Relaxed structures: P31c Si3N4(10-10) on Pna21 CdP2(100)

2 cells of Si3N4(10-10) on 3 of CdP2(100), with [0001] along [010]; the film is strained by +0.1% and −3.8% in the plane and +1.1% along its normal. The learned potential PET-MAD placed the film on the substrate, for up to three pairs of terminations. DFT then relaxed up to 6 Å on each side of the interface, with the rest of the substrate held and the rest of the film rigid, and the same atoms of each slab alone.

The interface (24 Cd, 96 N, 48 P and 72 Si atoms), relaxed in r2SCAN+rVV10:
240
Lattice="0 5.4024 0 -15.5102 0 0 0 0 51.84" pbc="T T F"
P -10.988 2.498 6.693
P -5.818 2.498 6.693
P -0.648 2.498 6.693
Cd -12.715 0.645 6.978
Cd -7.545 0.645 6.978
Cd -2.375 0.645 6.978
P -12.099 3.843 7.985
P -6.929 3.843 7.985
P -1.759 3.843 7.985
P -14.8 1.497 8.137
P -9.63 1.497 8.137
P -4.46 1.497 8.137
P -13.722 3.017 9.243
P -8.552 3.017 9.243
P -3.382 3.017 9.243
Cd -15.496 4.845 9.584
Cd -10.326 4.845 9.584
Cd -5.156 4.845 9.584
Cd -12.922 2.16 11.477
Cd -7.752 2.16 11.477
Cd -2.582 2.16 11.477
P -11.135 0.318 11.812
P -5.965 0.318 11.812
P -0.795 0.318 11.812
P -12.153 4.176 12.936
P -6.983 4.176 12.936
P -1.813 4.176 12.936
P -14.738 1.226 13.06
P -9.568 1.226 13.06
P -4.398 1.226 13.06
P -13.72 5.085 14.184
P -8.55 5.085 14.184
P -3.38 5.085 14.184
Cd -15.507 3.242 14.519
Cd -10.337 3.242 14.519
Cd -5.167 3.242 14.519
Cd -12.922 0.541 16.437
Cd -7.752 0.541 16.437
Cd -2.582 0.541 16.437
P -11.135 2.384 16.772
P -5.965 2.384 16.772
P -0.795 2.384 16.772
P -12.153 3.927 17.895
P -6.983 3.927 17.895
P -1.813 3.927 17.895
P -14.738 1.475 18.02
P -9.568 1.475 18.02
P -4.398 1.475 18.02
P -13.72 3.019 19.143
P -8.55 3.019 19.143
P -3.38 3.019 19.143
Cd -15.507 4.861 19.478
Cd -10.337 4.861 19.478
Cd -5.167 4.861 19.478
Cd -2.398 2.017 21.275
Cd -13.161 2.209 21.445
Cd -7.558 2.201 21.361
P -11.328 0.404 21.509
P -0.76 0.155 21.794
P -5.848 0.305 21.9
P -9.634 1.231 22.606
P -12.205 4.233 22.695
P -1.554 3.858 22.826
P -6.904 4.118 22.927
P -14.846 1.266 23.101
P -4.22 0.677 23.422
P -3.63 3.984 23.589
P -8.637 5.105 23.765
Cd -10.268 3.23 23.997
P -13.714 5.047 23.992
Cd -0.248 3.103 24.954
Si -4.905 0.858 25.658
Cd -8.608 1.158 25.721
Si -12.852 0.596 25.815
Si -3.38 3.636 25.856
N -12.345 2.213 26.218
N -4.602 2.463 26.15
N -9.609 2.918 26.426
N -1.889 3.183 26.435
N -4.062 5.08 26.549
N -14.368 0.894 26.646
N -6.491 0.957 26.552
N -11.755 4.937 26.581
Si -11.195 3.296 26.792
N -14.712 3.664 26.813
N -7.107 3.658 26.974
Si -13.805 2.391 27.236
Si -5.936 2.5 27.208
Si -14.756 5.046 27.723
Si -6.859 5.155 27.731
Si -8.683 3.457 27.785
Si -1.531 3.487 28.081
Si -11.84 5.122 28.331
N -8.505 5.128 28.331
Si -3.995 5.128 28.295
N -0.771 5.009 28.485
N -11.033 3.621 28.552
N -3.137 3.752 28.788
N -10.947 1.008 28.933
N -3.166 1.058 28.9
N -13.413 2.382 28.926
N -5.595 2.433 28.9
N -13.443 5.106 28.912
N -5.616 5.147 28.908
N -8.407 2.308 29.066
N -0.728 2.297 29.098
Si -9.297 0.84 29.392
Si -1.544 0.804 29.419
Si -11.793 2.4 29.476
Si -3.967 2.449 29.471
Si -14.762 2.438 29.98
Si -6.932 2.433 29.983
Si -13.713 5.135 30.594
Si -5.926 5.137 30.597
N -14.65 1.079 31.023
N -6.885 1.072 31.014
N -14.634 3.765 31.044
N -6.869 3.771 31.033
N -9.493 0.508 31.09
N -1.751 0.497 31.118
N -11.648 2.341 31.187
N -3.923 2.325 31.196
N -12.237 5.015 31.509
N -4.482 5.015 31.509
Si -11.062 0.826 31.791
Si -3.307 0.826 31.791
Si -8.162 0.826 32.15
Si -0.407 0.826 32.15
Si -12.037 3.525 32.36
Si -4.282 3.525 32.36
Si -14.941 3.528 32.721
Si -7.186 3.528 32.721
N -8.362 2.316 33.001
N -0.607 2.316 33.001
N -7.813 5.024 33.316
N -0.058 5.024 33.316
N -13.383 3.185 33.381
N -5.628 3.185 33.381
N -10.732 1.068 33.477
N -2.977 1.068 33.477
N -10.765 3.772 33.507
N -3.01 3.772 33.507
Si -9.807 2.437 33.936
Si -2.051 2.437 33.936
Si -10.843 5.142 34.533
Si -3.088 5.142 34.533
Si -7.898 5.147 35.039
Si -0.143 5.147 35.039
Si -13.188 3.519 35.065
Si -5.433 3.519 35.065
N -12.365 5.013 35.331
N -4.61 5.013 35.331
N -9.52 2.445 35.647
N -1.765 2.445 35.647
N -14.808 3.77 35.614
N -7.052 3.77 35.614
N -9.517 5.146 35.649
N -1.762 5.146 35.649
N -14.808 1.069 35.682
N -7.053 1.069 35.682
N -12.364 2.314 35.962
N -4.609 2.314 35.962
Si -13.187 0.819 36.226
Si -5.432 0.819 36.226
Si -7.9 2.447 36.254
Si -0.145 2.447 36.254
Si -10.844 2.443 36.764
Si -3.089 2.443 36.764
Si -9.806 5.14 37.359
Si -2.051 5.14 37.359
N -10.764 1.072 37.788
N -3.009 1.072 37.788
N -10.732 3.772 37.819
N -2.977 3.772 37.819
N -13.385 0.485 37.908
N -5.63 0.485 37.908
N -7.813 2.319 37.976
N -0.058 2.319 37.976
N -8.359 5.015 38.292
N -0.604 5.015 38.292
Si -14.94 0.826 38.574
Si -7.185 0.826 38.574
Si -12.04 0.826 38.933
Si -4.285 0.826 38.933
Si -8.16 3.525 39.143
Si -0.405 3.525 39.143
Si -11.063 3.528 39.504
Si -3.308 3.528 39.504
N -12.239 2.316 39.784
N -4.484 2.316 39.784
N -11.69 5.024 40.1
N -3.935 5.024 40.1
N -9.506 3.185 40.164
N -1.751 3.185 40.164
N -14.631 3.776 40.237
N -6.876 3.776 40.237
N -14.633 1.061 40.251
N -6.878 1.061 40.251
Si -13.708 2.431 40.68
Si -5.953 2.431 40.68
Si -14.729 5.115 41.292
Si -6.973 5.115 41.292
Si -11.779 5.097 41.816
Si -4.024 5.097 41.816
Si -9.291 3.478 41.891
Si -1.536 3.478 41.891
N -8.412 4.949 42.214
N -0.656 4.949 42.214
N -10.946 3.697 42.332
N -3.191 3.697 42.332
N -13.436 2.439 42.364
N -5.681 2.439 42.364
N -13.402 5.089 42.374
N -5.647 5.089 42.374
N -11.061 0.919 42.726
N -3.305 0.919 42.726
N -8.531 2.299 42.857
N -0.776 2.299 42.857
Si -11.821 2.395 42.897
Si -4.066 2.395 42.897
Si -14.727 2.439 43.527
Si -6.972 2.439 43.527
Si -8.665 0.65 43.579
Si -0.91 0.65 43.579
Si -13.799 5.17 44.057
Si -6.044 5.17 44.057
N -14.847 0.972 44.34
N -7.092 0.972 44.34
Si -11.029 0.637 44.536
Si -3.274 0.637 44.536
N -11.733 2.259 44.697
N -3.978 2.259 44.697
N -14.276 3.61 44.692
N -6.521 3.61 44.692
N -9.55 0.143 44.878
N -1.794 0.143 44.878
N -12.352 5.092 45.057
N -4.597 5.092 45.057
Si -12.685 3.466 45.237
Si -4.93 3.466 45.237

The strained slab of P31c Si3N4(10-10) alone (96 N and 72 Si atoms), relaxed in r2SCAN+rVV10:
168
Lattice="0 5.4024 0 -15.5102 0 0 0 0 33.6" pbc="T T F"
Si -12.636 0.735 7.214
Si -4.881 0.735 7.214
N -12.305 2.353 7.379
N -4.55 2.353 7.379
N -9.508 2.823 7.535
N -1.753 2.823 7.535
N -11.689 4.928 7.726
N -3.934 4.928 7.726
N -14.229 0.878 7.755
N -6.474 0.877 7.755
Si -10.99 3.314 7.895
Si -3.235 3.314 7.895
N -14.808 3.642 8.092
N -7.053 3.642 8.092
Si -13.756 2.439 8.38
Si -6 2.438 8.38
Si -8.629 3.318 8.845
Si -0.874 3.318 8.845
Si -14.691 5.106 8.911
Si -6.936 5.106 8.911
Si -11.793 5.066 9.534
Si -4.037 5.066 9.534
N -8.497 4.96 9.574
N -0.742 4.96 9.574
N -11.029 3.584 9.697
N -3.273 3.584 9.697
N -10.916 0.959 10.101
N -3.161 0.959 10.101
N -13.367 2.351 10.066
N -5.612 2.351 10.066
N -13.405 5.101 10.082
N -5.65 5.101 10.082
N -8.366 2.202 10.195
N -0.611 2.202 10.195
Si -9.258 0.744 10.531
Si -1.503 0.744 10.531
Si -11.742 2.361 10.622
Si -3.987 2.361 10.622
Si -14.698 2.373 11.145
Si -6.944 2.373 11.145
Si -13.681 5.088 11.768
Si -5.926 5.088 11.768
N -14.6 1.034 12.205
N -6.845 1.034 12.205
N -14.605 3.717 12.195
N -6.85 3.717 12.195
N -9.468 0.467 12.251
N -1.713 0.467 12.251
N -11.63 2.296 12.339
N -3.875 2.296 12.339
N -12.208 4.97 12.664
N -4.453 4.97 12.664
Si -11.033 0.781 12.945
Si -3.278 0.781 12.945
Si -8.133 0.781 13.304
Si -0.378 0.781 13.304
Si -12.008 3.48 13.514
Si -4.253 3.48 13.514
Si -14.912 3.483 13.875
Si -7.157 3.483 13.875
N -8.333 2.272 14.155
N -0.578 2.272 14.155
N -13.354 3.14 14.536
N -5.599 3.14 14.536
N -7.784 4.979 14.471
N -0.029 4.979 14.471
N -10.703 1.024 14.631
N -2.947 1.024 14.631
N -10.736 3.727 14.662
N -2.981 3.727 14.662
Si -9.778 2.392 15.09
Si -2.022 2.392 15.09
Si -10.814 5.097 15.687
Si -3.059 5.097 15.687
Si -13.159 3.474 16.22
Si -5.404 3.474 16.22
Si -7.869 5.103 16.194
Si -0.114 5.103 16.194
N -12.336 4.968 16.486
N -4.581 4.968 16.486
N -14.779 1.024 16.837
N -7.024 1.024 16.837
N -9.491 2.4 16.801
N -1.736 2.4 16.801
N -14.779 3.725 16.768
N -7.023 3.725 16.768
N -9.488 5.101 16.803
N -1.733 5.101 16.803
N -12.335 2.269 17.116
N -4.58 2.269 17.116
Si -13.158 0.774 17.38
Si -5.403 0.774 17.38
Si -7.871 2.402 17.408
Si -0.116 2.402 17.408
Si -10.815 2.398 17.918
Si -3.06 2.398 17.918
Si -9.777 5.095 18.513
Si -2.022 5.095 18.513
N -10.735 1.027 18.943
N -2.98 1.027 18.943
N -10.703 3.727 18.973
N -2.947 3.727 18.973
N -13.356 0.44 19.063
N -5.601 0.44 19.063
N -7.784 2.274 19.13
N -0.029 2.274 19.13
N -8.33 4.97 19.447
N -0.575 4.97 19.447
Si -14.911 0.781 19.729
Si -7.156 0.781 19.729
Si -12.011 0.781 20.087
Si -4.255 0.781 20.087
Si -8.131 3.48 20.297
Si -0.376 3.48 20.297
Si -11.034 3.483 20.658
Si -3.279 3.483 20.658
N -12.21 2.272 20.938
N -4.455 2.272 20.938
N -9.477 3.14 21.319
N -1.722 3.14 21.319
N -11.661 4.979 21.254
N -3.906 4.979 21.254
N -14.604 1.016 21.405
N -6.849 1.016 21.405
N -14.602 3.731 21.391
N -6.847 3.731 21.391
Si -13.679 2.386 21.834
Si -5.924 2.386 21.834
Si -14.7 5.07 22.447
Si -6.944 5.07 22.447
Si -9.262 3.433 23.046
Si -1.507 3.433 23.046
Si -11.75 5.052 22.97
Si -3.995 5.052 22.97
N -8.383 4.904 23.368
N -0.627 4.904 23.368
N -13.407 2.394 23.518
N -5.652 2.394 23.518
N -10.917 3.652 23.487
N -3.162 3.652 23.487
N -13.373 5.044 23.528
N -5.618 5.044 23.528
N -11.032 0.874 23.88
N -3.277 0.874 23.88
N -8.502 2.254 24.012
N -0.747 2.254 24.012
Si -11.792 2.35 24.051
Si -4.037 2.35 24.051
Si -8.636 0.605 24.734
Si -0.881 0.605 24.734
Si -14.698 2.394 24.681
Si -6.943 2.394 24.681
Si -13.77 5.125 25.211
Si -6.015 5.125 25.211
N -14.818 0.927 25.494
N -7.063 0.927 25.494
Si -11 0.592 25.691
Si -3.245 0.592 25.691
N -14.247 3.566 25.846
N -6.492 3.566 25.846
N -11.704 2.214 25.852
N -3.949 2.214 25.852
N -9.521 0.099 26.033
N -1.766 0.099 26.033
N -12.323 5.047 26.212
N -4.568 5.047 26.212
Si -12.656 3.422 26.391
Si -4.901 3.422 26.391

The interface (24 Cd, 96 N, 48 P and 72 Si atoms), relaxed in r2SCAN+rVV10:
240
Lattice="0 5.4024 0 -15.5102 0 0 0 0 53.76" pbc="T T F"
P -10.988 2.498 7.085
P -5.818 2.498 7.085
P -0.648 2.498 7.085
Cd -12.715 0.645 7.37
Cd -7.545 0.645 7.37
Cd -2.375 0.645 7.37
P -12.099 3.843 8.377
P -6.929 3.843 8.377
P -1.759 3.843 8.377
P -14.8 1.497 8.529
P -9.63 1.497 8.529
P -4.46 1.497 8.529
P -13.722 3.017 9.635
P -8.552 3.017 9.635
P -3.382 3.017 9.635
Cd -15.496 4.845 9.976
Cd -10.326 4.845 9.976
Cd -5.156 4.845 9.976
Cd -12.922 2.16 11.869
Cd -7.752 2.16 11.869
Cd -2.582 2.16 11.869
P -11.135 0.318 12.204
P -5.965 0.318 12.204
P -0.795 0.318 12.204
P -12.153 4.176 13.328
P -6.983 4.176 13.328
P -1.813 4.176 13.328
P -14.738 1.226 13.452
P -9.568 1.226 13.452
P -4.398 1.226 13.452
P -13.72 5.085 14.575
P -8.55 5.085 14.575
P -3.38 5.085 14.575
Cd -15.507 3.242 14.911
Cd -10.337 3.242 14.911
Cd -5.167 3.242 14.911
Cd -12.922 0.541 16.828
Cd -7.752 0.541 16.828
Cd -2.582 0.541 16.828
P -11.135 2.384 17.163
P -5.965 2.384 17.163
P -0.795 2.384 17.163
P -12.153 3.927 18.287
P -6.983 3.927 18.287
P -1.813 3.927 18.287
P -14.738 1.475 18.412
P -9.568 1.475 18.412
P -4.398 1.475 18.412
P -13.72 3.019 19.535
P -8.55 3.019 19.535
P -3.38 3.019 19.535
Cd -15.507 4.861 19.87
Cd -10.337 4.861 19.87
Cd -5.167 4.861 19.87
Cd -7.665 2.154 21.721
Cd -12.841 2.14 21.756
Cd -2.508 2.116 21.756
P -0.865 0.144 22.117
P -5.924 0.321 22.114
P -11.089 0.28 22.173
P -14.64 0.99 23.161
P -4.291 1.157 23.302
P -9.489 1.302 23.264
P -6.98 4.25 23.295
P -1.871 4.08 23.356
P -12.176 4.181 23.352
P -8.55 5.163 24.497
Cd -15.384 2.901 24.593
Cd -5.08 3.18 24.632
P -13.866 4.939 24.566
P -3.378 5.125 24.642
Cd -10.302 3.306 24.712
N -8.09 0.556 25.985
N -0.43 1.05 26.068
N -10.591 2.031 26.348
N -5.492 1.772 26.403
N -13.454 2.096 26.589
Si -14.356 0.734 26.684
N -2.743 2.845 26.692
Si -6.671 0.762 26.891
Si -9.521 0.958 26.972
Si -1.373 1.925 27.036
Si -11.976 2.015 27.326
Si -4.112 1.873 27.369
Si -3.077 4.207 27.941
Si -10.726 4.682 28.052
N -3.901 0.335 28.204
N -14.45 5.351 28.306
N -11.803 0.582 28.398
N -11.726 3.311 28.43
N -6.602 5.305 28.369
N -8.775 1.513 28.526
N -4.254 3.113 28.545
N -1.139 1.627 28.672
N -1.619 4.287 28.871
N -9.311 4.276 29.01
Si -0.437 0.122 29.133
Si -8.138 0.063 29.218
Si -5.213 0.107 29.431
Si -13.101 0.213 29.442
Si -9.192 2.737 29.721
Si -1.444 2.841 29.816
Si -12.095 2.925 30.062
Si -4.392 2.828 30.188
N -13.289 1.701 30.335
N -5.476 1.545 30.392
N -4.995 4.349 30.698
N -12.766 4.407 30.679
N -0.075 0.353 30.819
N -10.555 2.489 30.761
N -2.81 2.512 30.784
N -7.8 0.3 30.864
N -7.907 2.99 30.892
N -0.179 3.073 30.928
Si -6.924 1.682 31.322
Si -14.689 1.752 31.304
Si -7.982 4.383 31.91
Si -0.223 4.464 31.918
Si -10.332 2.837 32.445
Si -2.576 2.837 32.445
Si -12.797 4.466 32.419
Si -5.042 4.466 32.419
N -9.508 4.332 32.711
N -1.753 4.332 32.711
N -14.418 1.763 33.026
N -6.663 1.763 33.026
N -11.951 3.089 32.993
N -4.196 3.089 32.993
N -14.416 4.464 33.028
N -6.66 4.464 33.028
N -11.951 0.387 33.061
N -4.196 0.387 33.061
N -9.508 1.632 33.341
N -1.753 1.632 33.341
Si -10.33 0.137 33.605
Si -2.575 0.137 33.605
Si -12.798 1.765 33.633
Si -5.043 1.765 33.633
Si -7.987 1.761 34.143
Si -0.232 1.761 34.143
Si -14.704 4.458 34.738
Si -6.949 4.458 34.738
N -7.908 0.39 35.167
N -0.152 0.39 35.167
N -7.875 3.091 35.198
N -0.12 3.091 35.198
N -10.528 5.206 35.288
N -2.773 5.206 35.288
N -12.712 1.637 35.355
N -4.957 1.637 35.355
N -13.258 4.333 35.672
N -5.503 4.333 35.672
Si -12.083 0.144 35.953
Si -4.328 0.144 35.953
Si -9.183 0.144 36.312
Si -1.428 0.144 36.312
Si -13.058 2.843 36.522
Si -5.303 2.843 36.522
Si -8.207 2.847 36.883
Si -0.452 2.847 36.883
N -9.382 1.635 37.163
N -1.627 1.635 37.163
N -14.404 2.503 37.544
N -6.649 2.503 37.544
N -8.833 4.342 37.479
N -1.078 4.342 37.479
N -11.752 0.387 37.639
N -3.997 0.387 37.639
N -11.786 3.09 37.67
N -4.03 3.09 37.67
Si -10.827 1.755 38.098
Si -3.072 1.755 38.098
Si -11.864 4.46 38.695
Si -4.109 4.46 38.695
Si -14.209 2.837 39.228
Si -6.454 2.837 39.228
Si -8.919 4.466 39.202
Si -1.164 4.466 39.202
N -13.386 4.332 39.494
N -5.631 4.332 39.494
N -8.073 0.387 39.844
N -0.318 0.387 39.844
N -10.54 1.763 39.809
N -2.785 1.763 39.809
N -8.073 3.089 39.776
N -0.318 3.089 39.776
N -10.538 4.464 39.811
N -2.783 4.464 39.811
N -13.385 1.632 40.124
N -5.63 1.632 40.124
Si -14.207 0.137 40.388
Si -6.452 0.137 40.388
Si -8.921 1.765 40.416
Si -1.166 1.765 40.416
Si -11.865 1.761 40.926
Si -4.109 1.761 40.926
Si -10.807 4.408 41.528
Si -3.051 4.408 41.528
N -11.774 0.359 41.907
N -4.019 0.359 41.907
N -11.745 3.055 42.007
N -3.99 3.055 42.007
N -8.881 1.651 42.149
N -1.126 1.651 42.149
N -14.433 5.213 42.052
N -6.678 5.213 42.052
N -9.364 4.249 42.445
N -1.608 4.249 42.445
Si -8.272 0.127 42.666
Si -0.516 0.127 42.666
Si -13.057 0.143 43.015
Si -5.302 0.143 43.015
Si -9.11 2.815 43.449
Si -1.355 2.815 43.449
Si -12.081 2.84 43.694
Si -4.325 2.84 43.694
N -13.239 1.593 43.936
N -5.484 1.593 43.936
N -12.719 4.364 44.18
N -4.963 4.364 44.18
N -8.135 0.381 44.313
N -0.38 0.381 44.313
N -10.534 2.672 44.491
N -2.779 2.672 44.491
N -15.501 3.03 44.633
N -7.746 3.03 44.633
Si -14.704 1.485 44.867
Si -6.949 1.485 44.867
Si -7.996 4.57 45.548
Si -0.241 4.57 45.548
Si -12.969 4.646 45.843
Si -5.213 4.646 45.843
Si -10.541 3.501 46.048
Si -2.786 3.501 46.048
N -14.331 0.181 46.148
N -6.576 0.181 46.148
N -9.259 4.333 46.572
N -1.504 4.333 46.572
N -12.052 3.664 46.737
N -4.297 3.664 46.737

The strained slab of P31c Si3N4(10-10) alone (96 N and 72 Si atoms), relaxed in r2SCAN+rVV10:
168
Lattice="0 5.4024 0 -15.5102 0 0 0 0 34.56" pbc="T T F"
N -8.112 0.911 6.954
N -0.357 0.911 6.955
N -13.075 1.555 7.106
N -5.32 1.555 7.106
Si -14.364 0.749 7.647
Si -6.609 0.749 7.647
N -10.41 2.81 7.552
N -2.655 2.81 7.553
Si -9.044 1.879 7.847
Si -1.289 1.879 7.848
Si -11.826 1.801 8.149
Si -4.071 1.801 8.148
Si -10.779 4.114 8.818
Si -3.025 4.114 8.818
N -11.579 0.256 9.054
N -3.825 0.257 9.054
N -14.365 5.311 9.193
N -6.609 5.311 9.193
N -11.977 3.02 9.378
N -4.223 3.02 9.377
N -8.801 1.583 9.511
N -1.046 1.583 9.511
N -9.306 4.218 9.743
N -1.552 4.218 9.743
Si -8.153 0.065 10.002
Si -0.398 0.064 10.002
Si -12.944 0.042 10.243
Si -5.188 0.042 10.244
Si -9.138 2.77 10.676
Si -1.383 2.77 10.675
Si -12.108 2.76 11.027
Si -4.353 2.76 11.027
N -13.197 1.478 11.245
N -5.442 1.478 11.245
N -12.716 4.287 11.544
N -4.96 4.286 11.544
N -10.514 2.457 11.639
N -2.759 2.457 11.639
N -7.816 0.269 11.687
N -0.061 0.269 11.688
N -7.852 2.981 11.785
N -0.097 2.981 11.785
Si -14.641 1.628 12.168
Si -6.886 1.628 12.168
Si -7.933 4.375 12.778
Si -0.178 4.375 12.778
Si -10.286 2.782 13.306
Si -2.531 2.782 13.306
Si -12.751 4.41 13.279
Si -4.996 4.41 13.279
N -9.463 4.277 13.572
N -1.708 4.277 13.572
N -11.906 0.332 13.922
N -4.151 0.332 13.922
N -14.373 1.708 13.887
N -6.618 1.708 13.887
N -11.905 3.033 13.854
N -4.15 3.033 13.854
N -14.37 4.409 13.889
N -6.615 4.409 13.889
N -9.462 1.577 14.202
N -1.707 1.577 14.202
Si -10.285 0.082 14.466
Si -2.53 0.082 14.466
Si -12.753 1.71 14.494
Si -4.998 1.71 14.494
Si -7.942 1.706 15.004
Si -0.187 1.706 15.004
Si -14.659 4.403 15.599
Si -6.904 4.403 15.599
N -7.862 0.335 16.028
N -0.107 0.335 16.028
N -7.83 3.035 16.059
N -0.074 3.035 16.059
N -10.483 5.151 16.148
N -2.727 5.151 16.148
N -12.666 1.582 16.216
N -4.911 1.582 16.216
N -13.212 4.278 16.532
N -5.457 4.278 16.532
Si -12.038 0.089 16.814
Si -4.282 0.089 16.814
Si -9.138 0.089 17.173
Si -1.383 0.089 17.173
Si -13.013 2.788 17.383
Si -5.258 2.788 17.383
Si -8.161 2.791 17.744
Si -0.406 2.791 17.744
N -9.337 1.58 18.024
N -1.582 1.58 18.024
N -8.788 4.287 18.34
N -1.033 4.287 18.34
N -14.359 2.448 18.404
N -6.604 2.448 18.404
N -11.707 0.332 18.5
N -3.952 0.332 18.5
N -11.74 3.035 18.531
N -3.985 3.035 18.531
Si -10.782 1.7 18.959
Si -3.027 1.7 18.959
Si -11.819 4.405 19.556
Si -4.064 4.405 19.556
Si -14.164 2.782 20.089
Si -6.409 2.782 20.089
Si -8.874 4.41 20.062
Si -1.119 4.41 20.062
N -13.341 4.277 20.355
N -5.586 4.277 20.355
N -8.028 3.033 20.637
N -0.273 3.033 20.637
N -8.028 0.332 20.705
N -0.273 0.332 20.705
N -10.495 1.708 20.67
N -2.74 1.708 20.67
N -10.493 4.409 20.672
N -2.738 4.409 20.672
N -13.34 1.577 20.985
N -5.585 1.577 20.985
Si -14.162 0.082 21.249
Si -6.407 0.082 21.249
Si -8.876 1.71 21.277
Si -1.12 1.71 21.277
Si -11.819 1.706 21.787
Si -4.064 1.706 21.787
Si -10.761 4.353 22.388
Si -3.006 4.353 22.388
N -11.728 0.304 22.768
N -3.973 0.304 22.768
N -11.699 3 22.868
N -3.944 3 22.868
N -14.388 5.157 22.913
N -6.633 5.157 22.913
N -8.835 1.596 23.01
N -1.08 1.596 23.01
N -9.318 4.194 23.306
N -1.563 4.194 23.306
Si -8.226 0.072 23.527
Si -0.471 0.072 23.527
Si -13.012 0.088 23.875
Si -5.257 0.088 23.875
Si -9.065 2.76 24.309
Si -1.31 2.76 24.309
Si -12.035 2.785 24.555
Si -4.28 2.785 24.555
N -13.193 1.538 24.797
N -5.438 1.538 24.797
N -12.673 4.308 25.041
N -4.918 4.308 25.041
N -8.09 0.326 25.174
N -0.335 0.326 25.174
N -10.489 2.617 25.351
N -2.734 2.617 25.351
N -15.456 2.975 25.494
N -7.701 2.975 25.494
Si -14.659 1.43 25.728
Si -6.904 1.43 25.728
Si -7.951 4.515 26.409
Si -0.196 4.515 26.409
Si -12.923 4.591 26.703
Si -5.168 4.591 26.703
Si -10.496 3.445 26.909
Si -2.741 3.445 26.909
N -14.285 0.126 27.009
N -6.53 0.126 27.009
N -9.214 4.278 27.433
N -1.459 4.278 27.433
N -12.007 3.608 27.597
N -4.252 3.608 27.597
